Relaxed structures from a DFT study of these cases:
- a layer of atomic H on the Al/Sc-terminated Al3Sc(111) surface; 10.3 H atoms/nm²
- subsurface interstitial H under the Al/Sc-terminated Al3Sc(111) surface
- inward diffusion of H at the Al/Sc-terminated Al3Sc(111) surface
- outward diffusion of H at the Al/Sc-terminated Al3Sc(111) surface
- the transition state for diffusion of H into the Al/Sc-terminated Al3Sc(111) surface

They can include metastable forms, forms that only their symmetry keeps from distorting, and reference structures, such as a clean host or a free molecule. Many lattices were held, and may come from another functional. Learned potentials proposed many of the starting structures, and made any amorphous part.

A slab (54 Al, 9 H and 18 Sc atoms), relaxed in rev-vdW-DF2 with the first 24 atoms held:
81
Lattice="10.0212 0 0 -5.0106 8.6786 0 0 0 25.3" pbc="T T F"
Sc 3.34 0 5.5
Al 8.351 0 5.5
Al 0.835 1.446 5.5
Al 5.846 1.446 5.5
Sc -1.67 2.893 5.5
Al 3.34 2.893 5.5
Al 0.835 4.339 5.5
Al 5.846 4.339 5.5
Al -1.67 5.786 5.5
Sc 3.34 5.786 5.5
Al -4.176 7.232 5.5
Al 0.835 7.232 5.5
Al 1.67 0 7.862
Sc 6.681 0 7.862
Al -0.835 1.446 7.862
Al 4.176 1.446 7.862
Sc 1.67 2.893 7.862
Al 6.681 2.893 7.862
Al -0.835 4.339 7.862
Al 4.175 4.339 7.862
Sc -3.34 5.786 7.862
Al 1.67 5.786 7.862
Al -0.835 7.232 7.862
Al 4.175 7.232 7.862
Sc 0.004 0.007 10.245
Al 5.014 0.006 10.235
Al 2.51 1.452 10.235
Al 7.522 1.456 10.235
Al 0.003 2.899 10.235
Sc 5.015 2.9 10.245
Al -2.501 4.345 10.235
Al 2.511 4.349 10.235
Sc 0.004 5.793 10.245
Al 5.014 5.792 10.235
Al -2.5 7.242 10.235
Al 2.51 7.238 10.235
Sc 3.349 0.015 12.635
Al 8.355 0.013 12.593
Al 0.844 1.461 12.594
Al 5.856 1.456 12.592
Sc -1.661 2.908 12.635
Al 3.345 2.906 12.593
Al 0.845 4.349 12.592
Al 5.855 4.354 12.593
Al -1.666 5.799 12.593
Sc 3.349 5.8 12.634
Al -4.165 7.242 12.592
Al 0.844 7.247 12.594
Sc 1.68 2.91 14.949
Sc -3.33 5.803 14.95
Al 1.657 0.018 14.984
Sc 6.691 0.017 14.95
Al -0.812 1.443 14.983
Al 4.197 1.484 14.975
Al 6.667 2.911 14.983
Al 4.199 4.336 14.983
Al -0.813 4.377 14.975
Al 1.657 5.804 14.983
Al -0.812 7.229 14.983
Al 4.198 7.27 14.974
Al 4.991 0.012 17.337
Al 2.528 1.435 17.336
Al 7.542 1.489 17.347
Al -0.019 2.905 17.336
Al -2.483 4.328 17.337
Al 2.531 4.381 17.345
Al 4.991 5.798 17.337
Al 2.528 7.22 17.337
Al -2.48 7.274 17.346
Sc 0.01 0.015 17.364
Sc 5.021 2.908 17.364
Sc 0.01 5.801 17.364
H 8.212 0.017 18.389
H 5.929 1.334 18.389
H 0.922 1.591 18.383
H 3.202 2.906 18.389
H 0.917 4.226 18.388
H 5.931 4.484 18.383
H -1.809 5.795 18.389
H -4.089 7.121 18.389
H 0.922 7.377 18.384

A slab (54 Al, 9 H and 18 Sc atoms), relaxed in rev-vdW-DF2 with the first 24 atoms held:
81
Lattice="10.0212 0 0 -5.0106 8.6786 0 0 0 25.3" pbc="T T F"
Sc 3.34 0 5.5
Al 8.351 0 5.5
Al 0.835 1.446 5.5
Al 5.846 1.446 5.5
Sc -1.67 2.893 5.5
Al 3.34 2.893 5.5
Al 0.835 4.339 5.5
Al 5.846 4.339 5.5
Al -1.67 5.786 5.5
Sc 3.34 5.786 5.5
Al -4.176 7.232 5.5
Al 0.835 7.232 5.5
Al 1.67 0 7.862
Sc 6.681 0 7.862
Al -0.835 1.446 7.862
Al 4.176 1.446 7.862
Sc 1.67 2.893 7.862
Al 6.681 2.893 7.862
Al -0.835 4.339 7.862
Al 4.175 4.339 7.862
Sc -3.34 5.786 7.862
Al 1.67 5.786 7.862
Al -0.835 7.232 7.862
Al 4.175 7.232 7.862
Sc 0.003 0.009 10.241
Al 5.017 0.008 10.238
Al 2.51 1.457 10.236
Al 7.52 1.454 10.238
Al 0.006 2.901 10.238
Al -2.499 4.345 10.231
Al 2.509 4.347 10.239
Sc 0.008 5.793 10.245
Al 5.011 5.794 10.233
Al -2.5 7.242 10.233
Al 2.511 7.24 10.236
Sc 5.014 2.9 10.255
Sc 3.347 0.013 12.626
Al 8.356 0.016 12.602
Al 0.843 1.466 12.601
Al 5.854 1.457 12.61
Sc -1.664 2.913 12.629
Al 3.343 2.907 12.612
Al 0.85 4.348 12.606
Al 5.849 4.356 12.598
Al -1.655 5.801 12.583
Sc 3.35 5.811 12.631
Al 0.849 7.25 12.599
Al -4.171 7.258 12.589
Sc -3.32 5.833 14.9
Al 1.667 0.013 14.972
Sc 6.69 0.024 14.986
Al -0.804 1.431 14.964
Al 4.186 1.467 14.979
Sc 1.678 2.901 14.987
Al 6.686 2.917 15.003
Al 4.205 4.328 14.998
Al -0.807 4.373 14.96
Al 1.687 5.777 15.008
Al -0.808 7.214 14.959
Al 4.191 7.255 14.986
Al -2.484 4.398 17.232
Al 5.016 5.758 17.308
Al -2.472 7.274 17.282
Al 0.01 8.588 17.285
Al 2.471 1.499 17.411
Al 7.579 1.462 17.37
Sc 5.078 2.823 17.42
Al -0.091 2.891 17.368
Sc 0.018 5.762 17.365
Al 2.546 7.153 17.377
Sc -4.987 8.671 17.371
Al 2.579 4.327 17.453
H 4.171 1.224 18.29
H 5.995 4.454 18.312
H -1.812 5.777 18.344
H 0.903 1.549 18.43
H 0.776 4.154 18.412
H 5.85 7.043 18.364
H 0.882 7.333 18.403
H 3.252 8.503 18.405
H 6.496 1.918 18.608

A slab (54 Al, 9 H and 18 Sc atoms), relaxed in rev-vdW-DF2 with the first 24 atoms held:
81
Lattice="10.0212 0 0 -5.0106 8.6786 0 0 0 25.3" pbc="T T F"
Sc 3.34 0 5.5
Al 8.351 0 5.5
Al 0.835 1.446 5.5
Al 5.846 1.446 5.5
Sc -1.67 2.893 5.5
Al 3.34 2.893 5.5
Al 0.835 4.339 5.5
Al 5.846 4.339 5.5
Al -1.67 5.786 5.5
Sc 3.34 5.786 5.5
Al -4.176 7.232 5.5
Al 0.835 7.232 5.5
Al 1.67 0 7.862
Sc 6.681 0 7.862
Al -0.835 1.446 7.862
Al 4.176 1.446 7.862
Sc 1.67 2.893 7.862
Al 6.681 2.893 7.862
Al -0.835 4.339 7.862
Al 4.175 4.339 7.862
Sc -3.34 5.786 7.862
Al 1.67 5.786 7.862
Al -0.835 7.232 7.862
Al 4.175 7.232 7.862
Al 5.015 0.006 10.237
Al 2.509 1.453 10.234
Al 7.518 1.453 10.236
Al 0.004 2.9 10.234
Sc 5.014 2.898 10.241
Al -2.502 4.346 10.236
Al 2.509 4.346 10.235
Sc 0.003 5.792 10.241
Al 5.014 5.792 10.235
Al -2.501 7.238 10.236
Al 2.508 7.238 10.235
Sc 0.004 0.007 10.253
Sc 3.354 0.015 12.623
Al 8.35 0.013 12.604
Al 0.845 1.464 12.604
Al 5.849 1.457 12.602
Sc -1.665 2.913 12.622
Al 3.349 2.907 12.602
Al 0.842 4.354 12.602
Al 5.852 4.352 12.599
Al -1.664 5.795 12.602
Sc 3.344 5.793 12.627
Al -4.165 7.239 12.604
Al 0.842 7.245 12.6
Al 1.679 0.015 14.966
Sc 6.683 0.018 14.973
Al -0.828 1.462 14.965
Al 4.187 1.478 14.976
Sc 1.68 2.913 14.965
Al 6.665 2.906 14.974
Al 4.191 4.336 14.976
Al -0.816 4.366 14.975
Sc -3.328 5.798 14.973
Al 1.658 5.799 14.977
Al -0.818 7.226 14.974
Al 4.18 7.242 14.964
Sc 0.002 0.008 17.313
Al 4.903 0.003 17.342
Al -2.452 4.25 17.341
Al 2.567 4.449 17.337
Al 2.476 7.26 17.35
Al 7.486 1.437 17.358
Al 2.502 1.498 17.354
Al 0.042 2.918 17.353
Sc 5.013 2.9 17.387
Sc 0.001 5.794 17.387
Al 5.047 5.777 17.35
Al -2.504 7.204 17.359
H 9.1 1.54 18.315
H 4.119 7.15 18.321
H -3.221 8.659 18.316
H 5.879 1.313 18.398
H 3.205 2.925 18.394
H 0.928 4.242 18.392
H 5.929 4.459 18.396
H -1.807 5.75 18.398
H 0.895 7.365 18.396

A slab (54 Al, 9 H and 18 Sc atoms), relaxed in rev-vdW-DF2 with the first 24 atoms held:
81
Lattice="10.0212 0 0 -5.0106 8.6786 0 0 0 25.3" pbc="T T F"
Sc 3.34 0 5.5
Al 8.351 0 5.5
Al 0.835 1.446 5.5
Al 5.846 1.446 5.5
Sc -1.67 2.893 5.5
Al 3.34 2.893 5.5
Al 0.835 4.339 5.5
Al 5.846 4.339 5.5
Al -1.67 5.786 5.5
Sc 3.34 5.786 5.5
Al -4.176 7.232 5.5
Al 0.835 7.232 5.5
Al 1.67 0 7.862
Sc 6.681 0 7.862
Al -0.835 1.446 7.862
Al 4.176 1.446 7.862
Sc 1.67 2.893 7.862
Al 6.681 2.893 7.862
Al -0.835 4.339 7.862
Al 4.175 4.339 7.862
Sc -3.34 5.786 7.862
Al 1.67 5.786 7.862
Al -0.835 7.232 7.862
Al 4.175 7.232 7.862
Sc 0.004 0.006 10.246
Al 5.014 0.006 10.239
Al 2.509 1.451 10.236
Al 7.521 1.458 10.233
Al 0 2.901 10.238
Sc 5.014 2.902 10.247
Al -2.502 4.344 10.238
Al 2.507 4.349 10.23
Sc -0.001 5.793 10.242
Al 5.015 5.791 10.235
Al -2.5 7.243 10.238
Al 2.506 7.239 10.229
Sc 3.348 0.018 12.646
Al 8.354 0.009 12.585
Al 0.842 1.456 12.595
Al 5.857 1.461 12.591
Sc -1.663 2.904 12.645
Al 3.343 2.908 12.586
Al 0.838 4.356 12.588
Al 5.853 4.357 12.605
Al -1.675 5.801 12.601
Sc 3.337 5.8 12.611
Al -4.165 7.238 12.604
Al 0.839 7.242 12.587
Sc 6.692 0.004 14.928
Sc 1.679 2.922 14.925
Al 1.674 0.017 15.004
Al -0.795 1.421 14.979
Al 4.211 1.502 14.975
Al 6.688 2.91 15.003
Al 4.2 4.339 14.961
Al -0.808 4.382 14.972
Sc -3.33 5.8 14.998
Al 1.678 5.8 14.978
Al -0.804 7.222 14.977
Al 4.203 7.26 14.959
Al 4.997 0.016 17.321
Al 7.562 1.435 17.284
Al 2.545 1.492 17.277
Al -0.015 2.904 17.317
Al 2.549 4.37 17.328
Al 4.93 5.798 17.277
Al 2.549 7.235 17.326
Sc 0.057 0.011 17.376
Sc 5.069 2.916 17.369
Al -2.464 4.311 17.412
Sc 0.029 5.806 17.359
Al -2.455 7.3 17.416
H 5.931 1.296 18.345
H 0.917 1.634 18.35
H 8.233 0.059 18.377
H 3.225 2.873 18.375
H 0.982 4.265 18.375
H -1.751 5.796 18.39
H 0.968 7.361 18.368
H 6.323 4.006 18.597
H -3.714 7.561 18.584

A slab (54 Al, 9 H and 18 Sc atoms), relaxed in rev-vdW-DF2 with the first 24 atoms held:
81
Lattice="10.0212 0 0 -5.0106 8.6786 0 0 0 25.3" pbc="T T F"
Sc 3.34 0 5.5
Al 8.351 0 5.5
Al 0.835 1.446 5.5
Al 5.846 1.446 5.5
Sc -1.67 2.893 5.5
Al 3.34 2.893 5.5
Al 0.835 4.339 5.5
Al 5.846 4.339 5.5
Al -1.67 5.786 5.5
Sc 3.34 5.786 5.5
Al -4.176 7.232 5.5
Al 0.835 7.232 5.5
Al 1.67 0 7.862
Sc 6.681 0 7.862
Al -0.835 1.446 7.862
Al 4.176 1.446 7.862
Sc 1.67 2.893 7.862
Al 6.681 2.893 7.862
Al -0.835 4.339 7.862
Al 4.175 4.339 7.862
Sc -3.34 5.786 7.862
Al 1.67 5.786 7.862
Al -0.835 7.232 7.862
Al 4.175 7.232 7.862
Sc 0.004 0.007 10.245
Al 5.014 0.005 10.237
Al 2.51 1.451 10.234
Al 7.521 1.456 10.235
Al 0.001 2.9 10.234
Sc 5.015 2.9 10.244
Al -2.502 4.345 10.237
Al 2.511 4.35 10.234
Sc 0.004 5.793 10.244
Al 5.014 5.792 10.234
Al -2.499 7.242 10.235
Al 2.509 7.24 10.235
Sc 3.348 0.016 12.636
Al 8.352 0.012 12.594
Al 0.841 1.458 12.59
Al 5.857 1.455 12.595
Sc -1.661 2.908 12.636
Al 3.348 2.907 12.59
Al 0.843 4.354 12.59
Al 5.854 4.353 12.594
Al -1.666 5.8 12.595
Sc 3.349 5.8 12.63
Al -4.166 7.24 12.593
Al 0.844 7.246 12.596
Sc 1.681 2.912 14.926
Al 1.656 0.018 14.987
Sc 6.691 0.015 14.962
Al -0.813 1.444 14.987
Al 4.198 1.483 14.976
Al 6.659 2.911 14.975
Al 4.195 4.339 14.984
Al -0.815 4.375 14.979
Sc -3.332 5.802 14.957
Al 1.661 5.803 14.983
Al -0.809 7.224 14.975
Al 4.198 7.273 14.965
Al 2.519 1.449 17.3
Al -0.001 2.905 17.306
Al -2.483 4.316 17.348
Al 2.524 4.371 17.321
Al 4.985 5.798 17.342
Sc 0.007 0.011 17.366
Al 4.979 0.009 17.355
Al 7.543 1.498 17.358
Sc 5.022 2.906 17.362
Sc 0.009 5.804 17.363
Al 2.538 7.212 17.357
Al -2.475 7.279 17.355
H 8.218 0.089 18.403
H 5.868 1.304 18.398
H 0.919 1.594 18.359
H 3.201 2.917 18.37
H 0.904 4.219 18.369
H 5.88 4.506 18.39
H -1.801 5.729 18.394
H -4.005 7.187 18.407
H 0.952 7.354 18.391

A slab (54 Al, 9 H and 18 Sc atoms), relaxed in rev-vdW-DF2 with the first 24 atoms held:
81
Lattice="10.0212 0 0 -5.0106 8.6786 0 0 0 25.3" pbc="T T F"
Sc 3.34 0 5.5
Al 8.351 0 5.5
Al 0.835 1.446 5.5
Al 5.846 1.446 5.5
Sc -1.67 2.893 5.5
Al 3.34 2.893 5.5
Al 0.835 4.339 5.5
Al 5.846 4.339 5.5
Al -1.67 5.786 5.5
Sc 3.34 5.786 5.5
Al -4.176 7.232 5.5
Al 0.835 7.232 5.5
Al 1.67 0 7.862
Sc 6.681 0 7.862
Al -0.835 1.446 7.862
Al 4.176 1.446 7.862
Sc 1.67 2.893 7.862
Al 6.681 2.893 7.862
Al -0.835 4.339 7.862
Al 4.175 4.339 7.862
Sc -3.34 5.786 7.862
Al 1.67 5.786 7.862
Al -0.835 7.232 7.862
Al 4.175 7.232 7.862
Al 5.011 0.008 10.232
Al 2.511 1.453 10.238
Al 7.52 1.454 10.231
Al 0.003 2.898 10.231
Sc 5.015 2.903 10.246
Al -2.504 4.349 10.238
Al 2.51 4.352 10.233
Sc -0.002 5.793 10.237
Al 5.019 5.792 10.24
Al -2.501 7.242 10.238
Al 2.509 7.238 10.235
Sc 0.006 0.006 10.251
Sc 3.357 0.015 12.636
Al 8.363 0.009 12.589
Al 0.848 1.453 12.604
Al 5.854 1.463 12.591
Sc -1.662 2.9 12.619
Al 3.35 2.909 12.601
Al 0.842 4.342 12.579
Al 5.856 4.355 12.613
Al -1.662 5.796 12.61
Sc 3.35 5.797 12.636
Al -4.155 7.231 12.611
Al 0.839 7.247 12.576
Sc 6.698 0.025 14.928
Al 1.626 5.803 14.89
Al 1.678 0.003 14.986
Al -0.804 1.452 14.978
Al 4.194 1.481 14.994
Sc 1.695 2.908 14.96
Al 6.672 2.915 14.972
Al -0.805 4.37 14.962
Al 4.189 4.368 15.04
Sc -3.325 5.788 15.006
Al -0.822 7.225 15.021
Al 4.197 7.252 14.989
H 1.979 5.799 16.846
Al 7.537 1.513 17.297
Al -0.012 2.868 17.252
Al 0.002 8.667 17.302
Sc 0.022 0.016 17.355
Al 2.532 1.342 17.358
Sc 5.046 2.893 17.381
Al -2.415 4.284 17.418
Sc 0.096 5.764 17.404
Al 2.576 7.395 17.393
Al 2.569 4.204 17.501
Al 4.991 5.814 17.483
Al -2.483 7.238 17.481
H 8.267 0.23 18.408
H 5.865 1.281 18.381
H 0.857 1.584 18.358
H 5.994 4.419 18.425
H -1.74 5.714 18.446
H 3.263 2.646 18.453
H 1.144 7.275 18.464
H 1.383 4.637 18.676

A slab (54 Al, 9 H and 18 Sc atoms), relaxed in rev-vdW-DF2 with the first 24 atoms held:
81
Lattice="10.0212 0 0 -5.0106 8.6786 0 0 0 25.3" pbc="T T F"
Sc 3.34 0 5.5
Al 8.351 0 5.5
Al 0.835 1.446 5.5
Al 5.846 1.446 5.5
Sc -1.67 2.893 5.5
Al 3.34 2.893 5.5
Al 0.835 4.339 5.5
Al 5.846 4.339 5.5
Al -1.67 5.786 5.5
Sc 3.34 5.786 5.5
Al -4.176 7.232 5.5
Al 0.835 7.232 5.5
Al 1.67 0 7.862
Sc 6.681 0 7.862
Al -0.835 1.446 7.862
Al 4.176 1.446 7.862
Sc 1.67 2.893 7.862
Al 6.681 2.893 7.862
Al -0.835 4.339 7.862
Al 4.175 4.339 7.862
Sc -3.34 5.786 7.862
Al 1.67 5.786 7.862
Al -0.835 7.232 7.862
Al 4.175 7.232 7.862
Sc 0 0.002 10.247
Al 5.016 0.006 10.241
Al 2.51 1.448 10.23
Al 7.517 1.448 10.239
Al -0.001 2.898 10.225
Sc 5.017 2.901 10.244
Al -2.506 4.349 10.237
Al 2.516 4.35 10.231
Sc 0.005 5.793 10.239
Al 5.021 5.793 10.243
Al -2.502 7.236 10.241
Al 2.511 7.241 10.236
Sc 3.343 0.024 12.633
Al 8.345 0.007 12.612
Al 0.834 1.447 12.577
Al 5.853 1.458 12.614
Sc -1.66 2.898 12.613
Al 3.37 2.913 12.585
Al 0.833 4.364 12.572
Al 5.866 4.357 12.623
Al -1.678 5.799 12.604
Sc 3.347 5.79 12.638
Al -4.167 7.223 12.616
Al 0.853 7.256 12.589
Sc 1.681 2.912 14.852
Al -0.813 4.34 14.941
Al -0.771 7.236 14.871
Al 1.639 0.04 14.98
Sc 6.676 0.015 15.032
Al 4.181 1.474 15.005
Al 9.172 1.462 14.994
Al 6.65 2.923 14.955
Al 4.205 4.358 15.008
Al 1.656 5.804 14.997
Al 4.205 7.26 14.968
Sc -3.293 5.822 15.07
H -1.846 6.541 16.358
Al 2.45 1.466 17.229
Al 0.029 2.94 17.191
Al 2.477 4.328 17.222
Sc -0.103 5.837 17.349
Al 4.907 0.03 17.429
Sc 9.982 0.039 17.375
Al 7.543 1.493 17.387
Sc 4.995 2.894 17.387
Al 2.515 7.138 17.389
Al 7.535 4.18 17.457
Al 4.958 5.844 17.511
Al -2.578 7.351 17.822
H 0.857 1.653 18.292
H 3.138 2.918 18.307
H 0.907 4.256 18.281
H 5.667 4.507 18.501
H -1.849 5.545 18.498
H 1.176 6.998 18.518
H 8.418 0.617 18.589
H 5.296 1.239 18.613

A slab (54 Al, 9 H and 18 Sc atoms), relaxed in rev-vdW-DF2 with the first 24 atoms held:
81
Lattice="10.0212 0 0 -5.0106 8.6786 0 0 0 25.3" pbc="T T F"
Sc 3.34 0 5.5
Al 8.351 0 5.5
Al 0.835 1.446 5.5
Al 5.846 1.446 5.5
Sc -1.67 2.893 5.5
Al 3.34 2.893 5.5
Al 0.835 4.339 5.5
Al 5.846 4.339 5.5
Al -1.67 5.786 5.5
Sc 3.34 5.786 5.5
Al -4.176 7.232 5.5
Al 0.835 7.232 5.5
Al 1.67 0 7.862
Sc 6.681 0 7.862
Al -0.835 1.446 7.862
Al 4.176 1.446 7.862
Sc 1.67 2.893 7.862
Al 6.681 2.893 7.862
Al -0.835 4.339 7.862
Al 4.175 4.339 7.862
Sc -3.34 5.786 7.862
Al 1.67 5.786 7.862
Al -0.835 7.232 7.862
Al 4.175 7.232 7.862
Sc 0.004 0.007 10.249
Al 5.017 0.007 10.231
Al 2.508 1.455 10.231
Al 7.518 1.453 10.241
Al -0.002 2.902 10.234
Sc 5.012 2.898 10.246
Al -2.503 4.346 10.237
Al 2.509 4.348 10.238
Sc 0.003 5.794 10.246
Al 5.015 5.792 10.236
Al -2.501 7.24 10.233
Al 2.513 7.237 10.237
Sc 3.357 0.023 12.609
Al 8.361 0.011 12.608
Al 0.835 1.475 12.583
Al 5.855 1.456 12.605
Sc -1.671 2.913 12.634
Al 3.347 2.905 12.602
Al 0.843 4.358 12.601
Al 5.856 4.357 12.6
Al -1.67 5.804 12.599
Sc 3.357 5.79 12.636
Al -4.163 7.24 12.603
Al 0.862 7.248 12.587
Al 1.592 0.059 14.943
Al -0.748 7.191 14.945
Sc 6.684 0 14.971
Al 4.182 1.456 14.976
Al 9.176 1.457 14.98
Sc 1.678 2.899 14.95
Al 6.649 2.899 14.982
Al 4.194 4.347 15.026
Al -0.819 4.364 14.989
Sc -3.313 5.814 14.986
Al 1.677 5.783 14.991
Al 4.192 7.254 14.986
H -2.46 7.365 15.732
Al 2.516 1.4 17.342
Al -0.012 2.893 17.332
Sc 9.972 0.047 17.371
Al 7.516 1.485 17.362
Sc 5.01 2.882 17.368
Al 7.538 4.289 17.366
Al 2.526 4.361 17.351
Sc 0.013 5.77 17.385
Al 5.024 5.838 17.44
Al 2.546 7.177 17.398
Al -0.077 8.66 17.356
Al -2.553 7.244 17.626
H 8.189 0.051 18.397
H 5.93 1.321 18.391
H 0.865 1.612 18.379
H 3.19 2.967 18.392
H 0.882 4.19 18.397
H 5.909 4.45 18.394
H 0.964 7.341 18.389
H -1.755 5.575 18.476

A slab (54 Al, 9 H and 18 Sc atoms), relaxed in rev-vdW-DF2 with the first 24 atoms held:
81
Lattice="10.0212 0 0 -5.0106 8.6786 0 0 0 25.3" pbc="T T F"
Sc 3.34 0 5.5
Al 8.351 0 5.5
Al 0.835 1.446 5.5
Al 5.846 1.446 5.5
Sc -1.67 2.893 5.5
Al 3.34 2.893 5.5
Al 0.835 4.339 5.5
Al 5.846 4.339 5.5
Al -1.67 5.786 5.5
Sc 3.34 5.786 5.5
Al -4.176 7.232 5.5
Al 0.835 7.232 5.5
Al 1.67 0 7.862
Sc 6.681 0 7.862
Al -0.835 1.446 7.862
Al 4.176 1.446 7.862
Sc 1.67 2.893 7.862
Al 6.681 2.893 7.862
Al -0.835 4.339 7.862
Al 4.175 4.339 7.862
Sc -3.34 5.786 7.862
Al 1.67 5.786 7.862
Al -0.835 7.232 7.862
Al 4.175 7.232 7.862
Sc 0.005 0.009 10.249
Al 5.022 0.011 10.245
Al 2.507 1.432 10.203
Al 7.524 1.452 10.241
Al 0.005 2.902 10.233
Sc 5.023 2.907 10.242
Al -2.499 4.35 10.24
Al 2.508 4.355 10.235
Sc 0.002 5.804 10.242
Al 5.014 5.798 10.243
Al -2.502 7.241 10.243
Al 2.516 7.234 10.249
Al 3.339 2.822 12.469
Sc 3.355 0.02 12.64
Al 8.364 0.006 12.607
Al 0.845 1.467 12.595
Al 5.866 1.468 12.609
Sc -1.657 2.908 12.632
Al 0.796 4.381 12.577
Al 5.887 4.361 12.598
Al -1.664 5.81 12.606
Al -4.168 7.247 12.608
Al 0.854 7.26 12.603
Sc 3.349 5.754 12.683
H 3.128 4.013 13.813
Sc 1.741 2.962 14.911
Al 1.669 0.036 14.994
Sc 6.707 0.036 14.969
Al -0.798 1.473 14.979
Al 4.224 1.473 14.993
Al 6.67 2.927 14.967
Al -0.808 4.389 14.981
Sc -3.315 5.822 14.975
Al 1.621 5.859 15.015
Al -0.827 7.256 15.017
Al 4.209 7.285 14.989
Al 4.284 4.45 15.174
Al 2.53 1.44 17.332
Al 7.551 1.516 17.348
Al 0.025 2.939 17.296
Al 4.987 0.018 17.367
Sc -0.003 0.071 17.363
Sc 5.041 2.914 17.39
Al -2.457 4.315 17.375
Al 2.547 4.402 17.351
Sc 0.008 5.815 17.385
Al 2.565 7.222 17.383
Al 5.05 5.883 17.496
Al -2.518 7.298 17.452
H 8.227 0.154 18.4
H 5.848 1.302 18.41
H 0.917 1.641 18.356
H 3.205 2.952 18.378
H 0.935 4.239 18.376
H 5.933 4.486 18.427
H -1.77 5.708 18.429
H 0.976 7.365 18.4

A slab (54 Al, 9 H and 18 Sc atoms), relaxed in rev-vdW-DF2 with the first 24 atoms held:
81
Lattice="10.0212 0 0 -5.0106 8.6786 0 0 0 25.3" pbc="T T F"
Sc 3.34 0 5.5
Al 8.351 0 5.5
Al 0.835 1.446 5.5
Al 5.846 1.446 5.5
Sc -1.67 2.893 5.5
Al 3.34 2.893 5.5
Al 0.835 4.339 5.5
Al 5.846 4.339 5.5
Al -1.67 5.786 5.5
Sc 3.34 5.786 5.5
Al -4.176 7.232 5.5
Al 0.835 7.232 5.5
Al 1.67 0 7.862
Sc 6.681 0 7.862
Al -0.835 1.446 7.862
Al 4.176 1.446 7.862
Sc 1.67 2.893 7.862
Al 6.681 2.893 7.862
Al -0.835 4.339 7.862
Al 4.175 4.339 7.862
Sc -3.34 5.786 7.862
Al 1.67 5.786 7.862
Al -0.835 7.232 7.862
Al 4.175 7.232 7.862
Sc 0.004 0.007 10.247
Al 5.014 0.005 10.214
Al 7.522 1.449 10.232
Al 2.506 1.451 10.245
Al 0.003 2.894 10.237
Sc 5.005 2.905 10.246
Al -2.507 4.344 10.241
Al 2.505 4.354 10.239
Sc -0.007 5.788 10.246
Al 5.018 5.798 10.24
Al -2.502 7.244 10.243
Al 2.509 7.246 10.233
Al 8.376 0.01 12.588
Al 0.85 1.446 12.607
Al 5.874 1.598 12.564
Sc -1.663 2.901 12.638
Al 3.339 2.91 12.612
Al 0.844 4.307 12.601
Al 5.852 4.391 12.605
Al -1.676 5.794 12.615
Sc 3.344 5.8 12.646
Al 0.864 7.103 12.558
Al -4.158 7.249 12.607
Sc 3.399 0.014 12.661
H 0.342 8.673 13.287
Sc 6.646 0.01 14.895
Al 1.645 0.015 14.988
Al -0.829 1.449 14.99
Al 4.153 1.513 15.04
Sc 1.668 2.91 14.974
Al 6.651 2.918 14.991
Al -0.826 4.371 14.976
Al 4.188 4.363 15.023
Sc -3.344 5.796 14.988
Al 1.64 5.793 14.998
Al 4.183 7.263 14.988
Al -0.886 7.216 15.086
Al 4.992 0.003 17.323
Al 7.501 1.469 17.297
Al -0.032 2.915 17.349
Al 2.53 7.222 17.328
Sc -0.015 0.051 17.364
Al 2.517 1.402 17.381
Sc 5.015 2.918 17.39
Al -2.469 4.29 17.395
Al 2.541 4.39 17.377
Sc 0.001 5.78 17.392
Al 5 5.84 17.454
Al -2.544 7.276 17.47
H 8.181 0.054 18.348
H 5.896 1.31 18.374
H 0.781 1.65 18.406
H 3.19 2.815 18.406
H 0.991 4.276 18.419
H 6.012 4.405 18.433
H -1.796 5.812 18.426
H 0.928 7.374 18.363

A slab (54 Al, 9 H and 18 Sc atoms), relaxed in rev-vdW-DF2 with the first 24 atoms held:
81
Lattice="10.0212 0 0 -5.0106 8.6786 0 0 0 25.3" pbc="T T F"
Sc 3.34 0 5.5
Al 8.351 0 5.5
Al 0.835 1.446 5.5
Al 5.846 1.446 5.5
Sc -1.67 2.893 5.5
Al 3.34 2.893 5.5
Al 0.835 4.339 5.5
Al 5.846 4.339 5.5
Al -1.67 5.786 5.5
Sc 3.34 5.786 5.5
Al -4.176 7.232 5.5
Al 0.835 7.232 5.5
Al 1.67 0 7.862
Sc 6.681 0 7.862
Al -0.835 1.446 7.862
Al 4.176 1.446 7.862
Sc 1.67 2.893 7.862
Al 6.681 2.893 7.862
Al -0.835 4.339 7.862
Al 4.175 4.339 7.862
Sc -3.34 5.786 7.862
Al 1.67 5.786 7.862
Al -0.835 7.232 7.862
Al 4.175 7.232 7.862
Sc 0.008 0.011 10.244
Al 5.018 0.007 10.234
Al 2.511 1.455 10.233
Al 7.525 1.453 10.236
Al 0.005 2.901 10.231
Sc 5.022 2.9 10.238
Al -2.503 4.35 10.236
Al 2.515 4.359 10.236
Sc -0.001 5.799 10.238
Al 5.01 5.795 10.249
Al -2.502 7.244 10.238
Al 2.513 7.238 10.249
Sc 3.357 0.019 12.629
Al 8.365 0.012 12.594
Al 0.849 1.464 12.601
Al 5.865 1.461 12.593
Sc -1.659 2.91 12.625
Al 3.359 2.88 12.555
Al 0.815 4.349 12.555
Al 5.857 4.353 12.604
Al -1.668 5.81 12.599
Al -4.167 7.245 12.598
Al 0.842 7.254 12.594
Sc 3.336 5.777 12.698
H 2.718 4.69 14.39
Sc 1.724 2.976 14.936
Al 1.672 0.044 14.99
Sc 6.705 0.031 14.952
Al -0.792 1.473 14.979
Al 4.216 1.502 14.969
Al 6.717 2.909 14.989
Al -0.811 4.398 14.964
Sc -3.317 5.819 14.962
Al 1.532 5.92 15.015
Al -0.868 7.286 15.029
Al 4.219 7.297 14.991
Al 4.359 4.324 15.063
Al 2.539 1.423 17.345
Al 7.547 1.5 17.344
Al 0.004 2.929 17.31
Al 4.995 0.02 17.351
Sc 0.001 0.071 17.364
Sc 5.041 2.915 17.381
Al -2.453 4.322 17.371
Al 2.561 4.409 17.398
Sc 0.016 5.811 17.376
Al 5.032 5.867 17.444
Al 2.569 7.225 17.362
Al -2.529 7.288 17.445
H 8.222 0.108 18.394
H 5.929 1.339 18.397
H 0.9 1.643 18.363
H 3.205 2.939 18.388
H 0.968 4.257 18.391
H 5.982 4.454 18.405
H -1.772 5.753 18.419
H 0.933 7.393 18.384
